Relaxed structures: amorphous SiO2/HfO2 with an oxide layer of 50% In and 50% P

Each slab has the added oxide between SiO2 below and HfO2 above. Learned potentials melted, quenched and relaxed it. DFT then relaxed only its middle, for up to 12 steps.

A slab (Hf24In4O112P4Si24), relaxed in r2SCAN:
168
Lattice="10.5 0 0 0 10.5 0 0 0 30" pbc="T T F"
O 7.487 4.775 5.349
O 4.785 4.361 5.459
O 6.222 2.207 5.622
O 2.153 3.563 5.819
O 9.976 4.324 5.783
O 9.567 6.902 5.814
Si 6.265 3.812 5.908
O 1.538 8.068 6.035
O 0.274 1.742 6.108
Si 8.825 5.439 6.112
O 9.984 9.557 6.204
O 6.051 10.086 6.181
O 8.296 1.01 6.275
Si 3.409 4.463 6.341
Si 0.625 3.317 6.353
O 2.889 5.972 6.363
O 4.306 8.141 6.439
Si 6.728 1.001 6.605
Si 10.488 8.053 6.553
Si 9.77 0.587 6.696
Si 2.859 7.511 6.803
Si 5.507 8.925 7.185
O 6.395 3.799 7.528
O 8.242 5.737 7.599
O 6.797 7.999 7.623
O 0.604 3.731 7.907
O 3.838 4.085 7.876
O 6.477 1.127 8.233
O 0.049 7.833 8.204
O 9.853 0.628 8.303
Si 7.15 6.618 8.416
O 2.609 7.785 8.387
Si 5.287 4.387 8.537
O 4.895 9.647 8.503
O 5.663 5.964 8.604
Si 1.28 8.059 9.269
Si 5.769 0.226 9.381
Si 0.813 3.395 9.461
Si 0.242 0.497 9.647
O 1.183 1.824 9.717
O 1.115 9.618 9.749
O 1.977 4.419 9.898
O 7.578 6.947 9.915
O 5.279 3.95 10.085
O 4.671 0.971 10.292
O 9.984 3.783 10.316
O 7.004 10.213 10.339
O 1.402 6.992 10.509
O 9.612 0.599 10.8
Si 1.951 5.539 11.067
O 8.972 8.68 11.226
Si 8.368 10.183 11.244
Si 8.266 7.235 11.316
Si 4.567 4.301 11.516
O 3.51 5.554 11.556
O 9.25 6.022 11.605
Si 4.36 1.453 11.806
Si 9.862 4.535 11.759
O 3.74 2.946 11.857
O 0.91 4.933 12.188
O 5.863 1.642 12.501
O 5.764 4.537 12.588
O 7.29 7.327 12.627
O 3.469 0.436 12.652
O 8.863 3.655 12.68
O 8.031 0.168 12.761
Si 6.732 0.722 13.523
Hf 7.166 3.82 13.721
Si 7.805 6.986 14.119
O 5.871 10.007 14.105
O 9.261 7.684 14.409
O 7.975 5.437 14.454
In 3.65 0.318 14.645
O 7.059 1.897 14.659
O 1.347 8 14.918
O 3.315 2.346 15.043
O 3.884 8.536 15.081
O 6.678 7.434 15.207
Si 10.473 7.184 15.336
O 0.263 5.623 15.425
O 6.173 4.112 15.736
P 2.523 8.512 15.838
O 3.163 4.646 16.047
Hf 5.855 9.132 16.008
O 2.258 9.996 16.085
O 5.168 0.525 16.326
P 3.007 3.159 16.277
O 7.895 9.742 16.433
Hf 6.07 2.345 16.641
In 6.238 5.964 16.787
O 10.173 0.515 16.852
O 1.571 2.968 16.879
O 10.156 7.6 16.934
O 2.554 7.524 17.015
In 1.35 5.257 17.067
P 8.726 0.253 17.186
O 7.944 1.617 17.215
O 4.039 2.682 17.393
O 5.179 7.911 17.414
O 7.916 6.803 17.754
P 9.366 6.928 18.116
In 0.765 1.594 18.415
O 9.936 5.507 18.427
O 6.44 3.246 18.494
O 5.348 5.658 18.639
O 2.527 5.39 18.702
O 8.712 10.452 18.729
O 2.482 0.338 18.783
Hf 3.769 7.093 18.804
O 5.84 0.745 19.069
Hf 3.94 1.698 19.316
O 9.623 2.706 19.3
O 9.678 7.826 19.306
Hf 7.694 1.875 19.409
O 2.056 2.693 19.667
O 2.035 7.868 19.67
O 4.374 8.59 20.013
Hf 5.933 4.587 20.253
O 4.364 3.274 20.445
Hf 9.291 4.485 20.406
Hf 2.366 9.581 20.389
Hf 2.507 4.459 20.452
O 7.375 8.477 20.487
Hf 9.118 9.374 20.475
Hf 5.895 9.716 20.47
O 0.494 10.418 20.746
O 7.563 3.249 20.778
O 7.708 5.681 20.794
O 7.715 0.474 20.949
O 0.612 5.204 20.926
O 4.117 5.779 20.863
O 4.04 0.448 20.951
O 9.357 4.446 22.55
O 2.36 4.447 22.553
O 5.862 4.444 22.551
O 2.364 9.697 22.557
O 5.858 9.695 22.55
O 9.359 9.694 22.553
O 2.36 1.724 22.749
O 5.858 1.723 22.75
O 9.36 1.721 22.747
O 2.361 6.975 22.747
O 5.86 6.972 22.745
O 9.361 6.974 22.747
Hf 0.61 0.611 23.038
Hf 4.109 0.61 23.038
Hf 7.608 0.61 23.035
Hf 0.609 5.862 23.035
Hf 4.11 5.86 23.033
Hf 7.609 5.86 23.034
Hf 2.36 3.197 24.137
Hf 5.859 3.197 24.138
Hf 9.358 3.198 24.135
Hf 2.362 8.446 24.139
Hf 5.86 8.447 24.135
Hf 9.36 8.447 24.138
O 0.607 4.494 24.508
O 4.111 4.492 24.509
O 7.61 4.494 24.511
O 0.609 9.743 24.513
O 4.113 9.742 24.515
O 7.607 9.743 24.51
O 0.609 2.052 24.562
O 4.108 2.051 24.564
O 7.61 2.052 24.56
O 0.611 7.301 24.561
O 4.111 7.299 24.56
O 7.61 7.301 24.559

A slab (Hf24In4O112P4Si24), relaxed in r2SCAN:
168
Lattice="10.5 0 0 0 10.5 0 0 0 30" pbc="T T F"
O 8.751 1.072 5.385
O 0.899 1.515 5.502
O 9.747 3.645 5.593
O 7.981 8.925 5.662
O 6.188 0.344 5.863
O 3.649 1.097 5.917
O 9.071 6.394 5.869
Si 9.928 2.061 5.973
Si 7.746 10.481 6.102
O 7.373 4.471 6.241
Si 8.949 4.845 6.374
Si 2.13 1.106 6.5
Si 8.864 7.868 6.544
O 10.311 8.581 6.623
Si 5.07 1.144 6.715
O 5.533 2.681 6.881
O 1.906 10.106 7.077
Si 6.373 3.944 7.392
O 9.815 1.931 7.602
O 2.064 2.247 7.634
O 8.029 0.079 7.708
O 5.334 5.141 7.733
Si 0.784 9.171 7.76
O 9.45 4.824 7.931
O 8.181 7.773 8.029
O 4.922 0.519 8.215
O 1.421 7.861 8.446
Si 9.256 0.728 8.54
O 7.304 3.575 8.685
O 10.433 10.126 8.772
O 3.167 4.187 8.882
Si 4.35 5.271 9.001
Si 2.384 2.801 9.097
O 3.718 6.763 9.081
Si 8.533 4.517 9.261
Si 2.263 7.224 9.631
Si 7.807 7.507 9.557
Si 4.484 0.663 9.767
O 3.081 1.485 9.793
O 6.248 7.78 9.811
O 8.129 5.953 9.896
O 8.75 1.173 9.994
O 1.414 5.986 10.217
O 1.394 3.353 10.335
O 5.198 4.946 10.358
O 4.578 9.68 10.409
O 9.187 3.671 10.485
O 8.605 8.597 10.467
O 5.454 1.608 10.645
O 2.411 8.431 10.655
Si 5.194 8.274 10.934
Si 8.782 2.263 11.181
Si 1.618 4.729 11.233
O 4.318 7.022 11.474
O 0.413 9.468 11.667
Si 9.46 8.814 11.8
O 3.068 4.834 11.942
Si 4.63 5.346 11.857
O 7.418 2.401 11.998
Si 5.817 2.165 12.11
Si 1.864 8.847 12.101
O 9.84 1.671 12.324
O 9.609 7.327 12.408
O 5.982 8.619 12.351
O 0.557 5.052 12.461
O 5.149 3.597 12.571
O 2.82 9.862 12.837
O 8.761 9.916 12.853
O 1.606 7.494 12.998
Si 0.315 6.52 13.125
O 5.546 5.878 13.162
O 5.406 1.204 13.361
P 9.525 0.672 13.496
Si 6.038 7.414 13.497
O 7.536 7.284 13.971
In 4.414 10.022 14.011
O 0.301 0.196 14.154
O 8.547 1.327 14.444
O 4.989 8.018 14.604
O 2.923 2.926 14.726
In 4.975 3.384 14.7
O 10.376 6.488 14.713
In 8.763 7.963 15.349
O 6.422 2.508 15.813
O 2.818 6.514 15.773
O 3.174 10.295 15.897
P 2.209 2.908 16.09
O 9.176 9.848 16.101
O 5.617 10.348 16.077
Hf 7.396 0.938 16.162
O 1.226 1.746 16.215
O 5.009 4.817 16.241
Hf 0.712 10.27 16.241
O 1.364 4.188 16.305
Hf 1.066 6.19 16.392
Hf 4.675 6.793 16.355
O 6.804 7.37 16.593
O 1.033 8.308 16.757
P 4.315 10.038 16.933
O 3.322 2.809 17.151
O 9.163 7.086 17.233
O 4.316 8.578 17.312
P 7.713 7.084 17.813
O 7.769 1.204 18.03
O 4.271 0.373 18.198
Hf 4.53 4.09 18.206
O 0.784 10.41 18.246
O 7.408 5.69 18.328
O 4.406 6.171 18.323
O 0.943 6.135 18.456
O 7.488 8.207 18.813
Hf 0.954 8.258 18.866
O 6.041 3.441 19.301
O 3.019 4.181 19.453
O 0.61 2.811 19.587
O 2.731 8.647 19.599
Hf 7.373 1.837 19.846
Hf 1.24 4.679 19.939
Hf 0.441 0.921 19.981
O 10.1 8.91 20.03
O 8.499 3.395 20.181
Hf 7.445 4.997 20.247
Hf 4.067 7.015 20.155
Hf 4.077 10.243 20.22
O 5.18 8.628 20.36
O 2.287 0.715 20.715
O 9.023 0.822 20.685
O 5.723 0.895 20.686
O 8.897 6.339 20.725
In 8.212 8.504 20.722
O 5.713 6.009 20.774
O 2.209 6.301 20.783
O 0.46 4.758 22.379
O 3.952 4.751 22.376
O 7.453 4.752 22.374
O 0.452 10.008 22.374
O 3.953 10.003 22.372
O 7.457 10.001 22.372
O 0.455 2.036 22.565
O 3.955 2.029 22.569
O 7.457 2.028 22.568
O 0.457 7.284 22.568
O 3.955 7.277 22.57
O 7.456 7.278 22.569
Hf 2.203 0.917 22.854
Hf 5.704 0.915 22.856
Hf 9.207 0.916 22.858
Hf 2.205 6.165 22.863
Hf 5.705 6.165 22.859
Hf 9.207 6.167 22.858
Hf 0.456 3.502 23.96
Hf 3.954 3.5 23.959
Hf 7.456 3.5 23.957
Hf 0.456 8.754 23.958
Hf 3.956 8.751 23.956
Hf 7.457 8.751 23.957
O 2.205 4.795 24.339
O 5.703 4.793 24.332
O 9.203 4.794 24.329
O 2.204 10.046 24.327
O 5.705 10.044 24.328
O 9.204 10.044 24.332
O 2.203 2.352 24.383
O 5.706 2.352 24.382
O 9.207 2.352 24.385
O 2.205 7.605 24.386
O 5.706 7.603 24.383
O 9.207 7.603 24.385

A slab (Hf24In4O112P4Si24), relaxed in r2SCAN:
168
Lattice="10.5 0 0 0 10.5 0 0 0 30" pbc="T T F"
O 8.5 3.417 5.011
O 6.526 1.433 5.529
Si 7.221 2.867 5.931
O 3.839 0.305 6.099
O 5.876 3.805 6.143
Si 9.366 3.855 6.4
Si 5.399 0.698 6.496
O 0.466 3.497 6.62
O 9.153 5.465 6.553
O 6.089 9.77 6.763
O 1.533 9.385 6.95
Si 2.679 0.043 7.247
O 3.312 3.668 7.244
O 8.234 2.994 7.283
O 7.688 7.738 7.341
O 1.906 1.447 7.479
Si 1.785 3.06 7.545
Si 4.943 3.433 7.454
O 5.182 1.82 7.686
Si 8.811 6.591 7.674
O 10.291 7.312 7.866
Si 6.584 8.789 7.931
Si 1.046 8.331 8.129
O 5.672 4.279 8.634
O 2.461 7.602 8.572
O 5.242 8.067 8.553
O 3.459 9.999 8.593
O 8.081 5.749 8.871
O 1.367 3.552 9.042
O 7.314 9.8 8.98
Si 3.756 8.474 9.125
O 0.505 9.265 9.343
Si 6.864 4.89 9.604
Si 1.62 3.669 10.601
O 7.731 3.929 10.625
O 5.87 5.699 10.631
Si 7.501 9.83 10.6
O 3.877 8.328 10.711
O 3.206 3.346 10.76
Si 0.136 9.332 10.909
O 9.037 9.601 11.001
O 7.086 0.751 11.192
O 1.142 5.06 11.301
O 6.484 8.741 11.288
O 0.748 2.517 11.363
O 0.467 7.948 11.624
O 1.016 10.473 11.741
Si 5.021 8.359 11.853
O 5.267 2.157 12.155
Si 3.879 2.942 12.18
Si 8.062 4.015 12.236
Si 5.558 5.489 12.222
Si 1.277 1.429 12.433
Si 6.656 1.459 12.572
O 4.386 4.444 12.702
O 9.545 4.444 12.687
O 5.086 6.966 12.687
O 2.834 1.808 12.772
O 7.787 2.572 12.91
Si 0.586 4.933 12.855
O 6.982 5.064 12.867
O 4.399 9.411 12.928
O 1.784 4.107 13.61
In 0.634 8.147 13.6
O 6.494 0.494 13.845
O 0.414 1.473 13.815
O 0.537 6.155 13.966
O 2.601 7.886 14.313
Si 3.772 9.005 14.342
O 9.903 9.568 14.332
Si 10.257 0.509 14.925
In 2.506 5.441 14.998
O 3.127 10.44 14.968
O 4.666 5.476 15.364
O 4.918 8.591 15.397
In 7.236 10.479 15.592
O 7.24 5.053 15.71
O 8.995 1.102 15.759
O 0.957 0.269 16.085
P 5.839 5.389 16.297
P 2.439 0.016 16.354
O 1.571 3.663 16.392
O 8.046 8.746 16.374
O 10.222 7.69 16.667
O 2.18 6.315 16.926
O 2.748 9.169 17.069
In 7.886 3.679 17.171
O 5.945 6.725 17.188
O 2.936 1.085 17.285
O 10.316 5.266 17.29
Hf 4.784 8.612 17.344
O 5.991 10.258 17.304
O 5.713 4.324 17.414
Si 0.702 6.67 17.429
P 9.097 8.523 17.419
P 0.614 3.916 17.479
O 9.932 2.928 17.65
O 9.912 9.728 17.916
O 7.629 1.937 18.276
O 8.542 7.773 18.628
Hf 9.438 1.001 18.824
O 1.305 4.14 18.889
O 7.753 4.757 19.024
O 0.943 7.107 18.981
O 4.18 7.263 18.954
O 4.424 9.827 19.104
O 4.48 1.918 19.164
Hf 6.009 5.796 19.207
Hf 6.147 0.681 19.285
O 0.919 1.39 19.283
Hf 2.82 0.802 19.416
O 4.293 4.753 19.399
Hf 2.64 5.928 19.541
O 7.933 10.253 19.47
O 6.297 7.461 20.352
O 9.408 2.142 20.507
Hf 8.049 8.576 20.613
O 6.373 2.23 20.713
Hf 0.822 3.116 20.711
Hf 4.527 3.234 20.695
Hf 7.985 3.579 20.677
Hf 4.374 8.542 20.671
Hf 0.677 8.306 20.796
O 2.713 2.191 20.91
O 2.626 7.337 20.963
O 2.649 9.895 20.961
O 9.882 9.861 20.99
O 2.423 4.687 21.124
O 6.165 4.755 21.103
O 9.563 7.334 21.076
O 6.014 9.93 21.1
O 9.767 4.508 21.163
O 0.91 3.517 22.767
O 4.407 3.51 22.768
O 7.904 3.513 22.771
O 0.908 8.767 22.768
O 4.409 8.761 22.759
O 7.909 8.765 22.764
O 0.91 0.793 22.954
O 4.41 0.788 22.962
O 7.91 0.792 22.957
O 0.907 6.044 22.965
O 4.408 6.035 22.956
O 7.91 6.04 22.958
Hf 6.158 4.921 23.25
Hf 2.659 10.175 23.246
Hf 6.16 10.175 23.246
Hf 9.66 10.176 23.246
Hf 2.655 4.925 23.25
Hf 9.659 4.927 23.252
Hf 0.91 2.26 24.348
Hf 4.41 7.509 24.343
Hf 7.91 7.511 24.347
Hf 4.409 2.258 24.353
Hf 7.91 2.258 24.352
Hf 0.909 7.514 24.353
O 2.655 3.552 24.725
O 6.154 3.554 24.729
O 9.661 3.552 24.722
O 2.661 8.804 24.719
O 6.158 8.803 24.718
O 9.658 8.806 24.72
O 2.658 1.11 24.775
O 6.162 1.112 24.774
O 9.66 1.11 24.774
O 2.661 6.363 24.776
O 6.159 6.362 24.77
O 9.657 6.364 24.781

A slab (Hf24In4O112P4Si24), relaxed in r2SCAN:
168
Lattice="10.5 0 0 0 10.5 0 0 0 30" pbc="T T F"
O 1.021 2.878 5.399
O 8.848 3.365 5.379
O 9.662 0.844 5.53
O 8.934 8.699 5.527
O 3.728 3.622 5.565
O 1.872 5.429 5.586
O 8.555 5.945 5.609
O 5.6 1.878 5.867
Si 10.038 2.383 5.919
O 6.349 4.383 5.861
Si 2.183 3.877 5.995
Si 7.954 4.515 6.126
O 3.03 7.819 6.214
Si 5.149 3.364 6.313
Si 9.135 7.288 6.328
Si 8.817 10.15 6.262
O 4.617 9.996 6.382
O 7.244 10.468 6.378
Si 1.817 6.752 6.541
O 0.26 7.228 6.506
Si 5.798 0.552 6.758
Si 4.233 8.568 7.048
O 5.679 7.827 7.243
O 10.024 2.492 7.547
O 2.139 3.711 7.616
O 8.171 4.303 7.741
O 8.223 7.359 7.687
O 9.385 9.998 7.763
O 4.959 3.397 7.941
O 2.187 6.271 8.053
O 5.723 0.973 8.34
Si 6.803 7.678 8.412
Si 9.48 3.697 8.489
O 0.044 4.913 8.592
Si 1.66 4.864 8.648
O 3.749 8.803 8.562
O 1.15 9.013 8.56
Si 10.202 9.527 9.044
Si 4.967 2.225 9.089
O 7.04 9.03 9.316
O 3.491 1.645 9.538
Si 2.457 8.748 9.483
O 6.942 6.772 9.776
O 10.434 0.413 9.875
O 9.132 3.346 10.008
O 9.462 8.392 9.964
O 2.329 4.563 10.062
O 2.265 7.404 10.385
O 5.52 2.817 10.546
Si 7.874 8.093 10.517
O 2.704 9.843 10.641
Si 3.072 0.874 10.912
Si 0.198 0.828 11.395
O 1.677 1.463 11.521
Si 9.571 3.436 11.549
Si 2.132 4.318 11.63
O 7.773 9.292 11.732
O 8.175 6.884 11.832
O 0.549 4.049 11.852
O 4.261 1.091 12.007
O 9.657 1.907 11.992
Si 4.798 2.644 12.031
Si 2.117 7.223 11.952
O 3.374 3.453 12.137
O 0.503 7.43 12.32
O 10.39 10.042 12.312
O 8.447 4.22 12.418
O 2.382 5.696 12.473
Si 8.863 9.742 12.791
Si 8.185 5.742 12.904
O 3.039 8.056 12.925
O 5.623 3.108 13.354
P 10.302 7.377 13.673
O 8.394 0.413 13.766
O 9.583 6.033 13.843
O 9.244 8.462 13.829
O 6.998 5.689 14.059
In 3.109 7.065 14.68
O 0.835 7.568 14.786
O 4.335 8.784 14.964
Hf 6.358 3.742 15.109
In 6.401 7.354 15.357
O 7.322 9.054 15.514
Hf 8.121 0.282 15.671
O 6.898 1.914 15.681
O 4.801 6.079 15.757
O 4.761 0.345 16.24
O 8.109 4.348 16.26
P 4.239 9.412 16.348
O 9.681 1.672 16.493
O 5.247 3.461 16.727
O 2.436 6.856 16.673
O 9.882 6.117 16.817
O 9.961 9.821 16.821
In 0.589 7.833 16.895
O 2.796 9.533 16.906
P 8.57 5.454 17.174
O 7.423 6.527 17.235
O 5.086 8.467 17.245
Hf 5.617 1.648 17.43
P 10.277 0.71 17.479
O 7.163 0.283 17.613
Hf 4.093 6.506 17.725
O 1.2 0.871 17.973
O 3.877 0.996 18.736
O 3.241 4.998 18.675
O 8.681 5.004 18.697
O 0.853 8.508 18.823
O 9.468 0.904 18.868
Hf 2.427 9.937 18.975
O 3.374 8.138 19.059
O 8.729 8.61 19.104
In 7.423 7.053 19.337
O 5.479 6.591 19.408
Hf 7.584 10.407 19.479
O 6.289 1.579 19.655
O 6.29 9.097 20.177
O 0.834 3.303 20.312
O 0.801 5.957 20.318
Hf 2.483 4.796 20.396
Hf 10.199 8.525 20.448
Hf 9.75 4.753 20.492
Hf 4.55 1.389 20.564
Hf 10.404 1.519 20.646
Hf 4.603 8.045 20.575
O 0.996 10.273 20.559
O 3.67 10.032 20.941
O 8.901 2.924 21.044
O 3.511 3.016 21.029
O 8.769 6.59 20.976
O 8.952 10.192 21.076
O 3.432 6.446 21.159
O 4.804 1.282 22.708
O 10.051 1.279 22.688
O 4.802 4.781 22.707
O 10.052 4.774 22.692
O 4.804 8.276 22.706
O 10.052 8.28 22.69
O 2.276 1.278 22.895
O 7.523 1.275 22.892
O 2.277 4.775 22.898
O 7.522 4.777 22.885
O 2.278 8.28 22.897
O 7.523 8.275 22.882
Hf 3.394 3.026 23.193
Hf 8.64 3.027 23.17
Hf 3.395 6.528 23.19
Hf 8.642 6.526 23.17
Hf 3.392 10.029 23.189
Hf 8.64 10.026 23.169
Hf 0.799 1.276 24.278
Hf 6.059 1.274 24.289
Hf 0.803 4.773 24.28
Hf 6.059 4.776 24.287
Hf 0.803 8.277 24.277
Hf 6.061 8.273 24.285
O 10.009 3.026 24.645
O 10.01 6.527 24.644
O 10.007 10.032 24.643
O 1.951 3.023 24.714
O 4.765 3.03 24.666
O 7.207 3.027 24.703
O 1.95 6.526 24.707
O 4.763 6.527 24.666
O 7.208 6.526 24.701
O 1.948 10.027 24.71
O 4.763 10.029 24.661
O 7.207 10.02 24.703

A slab (Hf24In4O112P4Si24), relaxed in r2SCAN:
168
Lattice="10.5 0 0 0 10.5 0 0 0 30" pbc="T T F"
O 0.058 4.29 5.263
O 0.013 8.662 5.255
O 8.322 10.027 5.334
O 9.067 2.102 5.372
O 1.52 6.485 5.506
O 8.272 7.332 5.529
O 2.605 4.09 5.628
O 2.578 8.879 5.595
O 6.614 1.457 5.653
O 8.034 4.657 5.725
Si 9.26 3.594 5.932
Si 9.034 8.709 5.905
Si 8.101 0.973 6.008
Si 1.323 4.971 6.003
Si 1.286 8.006 5.984
O 4.821 10.1 6.018
O 4.25 2.17 6.112
O 4.728 7.453 6.149
Si 3.943 8.838 6.445
Si 5.319 1.043 6.508
Si 3.852 3.66 6.541
O 4.949 4.838 6.451
Si 8.076 6.075 6.532
Si 5.199 6.271 7.155
O 6.773 6.34 7.416
O 9.481 3.463 7.549
O 9.126 8.83 7.529
O 8.233 0.871 7.631
O 1.112 4.947 7.631
O 9.29 6.03 7.614
O 1.049 8.034 7.596
O 3.565 8.89 8.024
O 5.707 0.946 8.099
O 3.523 3.583 8.101
Si 10.117 4.784 8.253
Si 10.39 8.672 8.532
O 4.507 6.543 8.603
Si 7.152 0.854 8.85
O 1.491 1.993 8.877
O 0.268 10.19 8.904
Si 3.85 7.877 9.257
Si 2.701 3.051 9.363
O 7.056 9.935 9.673
Si 0.958 0.79 9.805
O 9.945 4.664 9.84
O 10.346 7.813 9.884
O 7.71 1.858 9.972
O 2.499 7.85 10.104
O 5.057 8.279 10.239
O 3.753 2.259 10.318
O 2.213 4.292 10.287
O 2.276 0.181 10.543
O 10.328 1.381 10.824
Si 5.999 9.428 10.802
Si 1.111 7.815 10.948
O 5.025 0.181 11.179
Si 3.58 0.91 11.177
Si 8.785 1.8 11.194
Si 9.528 4.602 11.442
O 1.183 6.393 11.646
Si 1.758 4.909 11.713
O 8.639 3.282 11.767
O 8.729 5.914 11.845
O 0.826 8.963 12.018
O 6.762 8.863 12.127
O 0.423 4.159 12.225
O 8.491 0.659 12.331
O 5.363 5.691 12.565
In 7.102 6.796 12.633
O 3.183 1.172 12.718
O 3.02 4.899 12.763
In 10.136 10.031 13.149
P 4.036 6.02 13.245
O 3.541 7.394 13.204
In 7.029 0.035 13.728
Si 4.038 1.171 14.082
O 5.114 0.008 14.199
O 4.586 2.658 14.349
O 8.597 9.325 14.378
O 0.669 0.655 14.508
O 7.496 6.919 14.595
O 4.268 5.542 14.81
O 7.607 1.719 14.897
Si 8.458 7.949 15.335
O 3 0.954 15.37
O 9.994 7.511 15.547
P 1.595 0.341 15.671
O 1.751 9.358 15.932
P 3.881 6.175 16.218
O 2.415 6.534 16.204
P 7.812 2.192 16.318
In 4.521 3.131 16.25
O 8.953 3.254 16.399
O 4.799 7.319 16.595
O 6.54 2.974 16.825
O 7.771 8.376 16.75
O 1.164 1.122 16.92
Hf 0.87 7.761 16.949
O 8.154 1.002 17.242
O 4.21 4.972 17.156
Hf 10.054 4.108 17.868
O 10.315 9.314 17.933
O 10.388 6.179 17.975
O 4.042 2.472 18.209
O 1.56 4.261 18.31
Hf 5.983 7.669 18.275
Hf 8.289 9.624 18.33
O 6.163 9.795 18.25
O 10.199 2.321 18.746
O 6.545 5.767 18.747
O 1.993 7.739 18.747
Hf 0.672 0.538 18.803
Hf 4.819 0.635 18.887
O 2.857 10.277 18.922
Hf 5.727 3.936 19.168
O 6.577 2.101 19.263
O 8.794 4.267 19.419
O 7.746 7.951 19.374
Hf 2.428 3.189 19.725
Hf 1.057 6.271 19.749
O 4.683 7.876 19.671
O 9.228 0.288 19.776
Hf 8.432 2.164 20.12
O 1.521 1.522 20.394
O 4.155 3.903 20.383
Hf 8.059 6.096 20.376
Hf 3.059 8.762 20.36
O 9.943 6.994 20.613
O 4.813 0.49 20.713
O 1.322 4.485 20.828
O 6.622 4.353 20.907
O 1.867 7.349 21.251
O 7.307 1.689 21.739
O 9.754 2.225 21.829
O 2.181 9.883 21.911
O 9.263 5.213 22.023
O 7.224 6.547 22.148
O 7.397 9.378 22.203
O 3.808 5.761 22.264
O 4.712 9.135 22.345
Hf 0.601 0.584 22.545
Hf 0.315 3.93 22.51
Hf 5.299 4.242 22.53
Hf 5.741 0.481 22.613
O 4.605 2.321 22.685
Hf 0.207 7.191 22.767
O 10.249 9.16 22.881
O 1.628 2.481 23.037
Hf 5.879 7.664 23.292
Hf 8.299 2.166 23.455
O 1.243 5.386 23.516
O 6.932 3.661 23.577
Hf 8.088 5.474 23.672
Hf 3.087 9.301 23.748
Hf 8.472 9.444 23.914
O 5.809 5.737 23.979
O 1.791 7.714 23.974
O 7.121 0.622 24.121
O 9.62 0.716 24.066
Hf 3.214 2.071 24.118
O 9.395 3.854 24.098
Hf 3.097 5.974 24.079
O 4.405 0.382 24.238
O 9.171 7.134 24.158
O 1.892 0.363 24.278
O 4.176 7.687 24.512
O 3.545 4.021 24.593
O 6.938 8.422 24.685
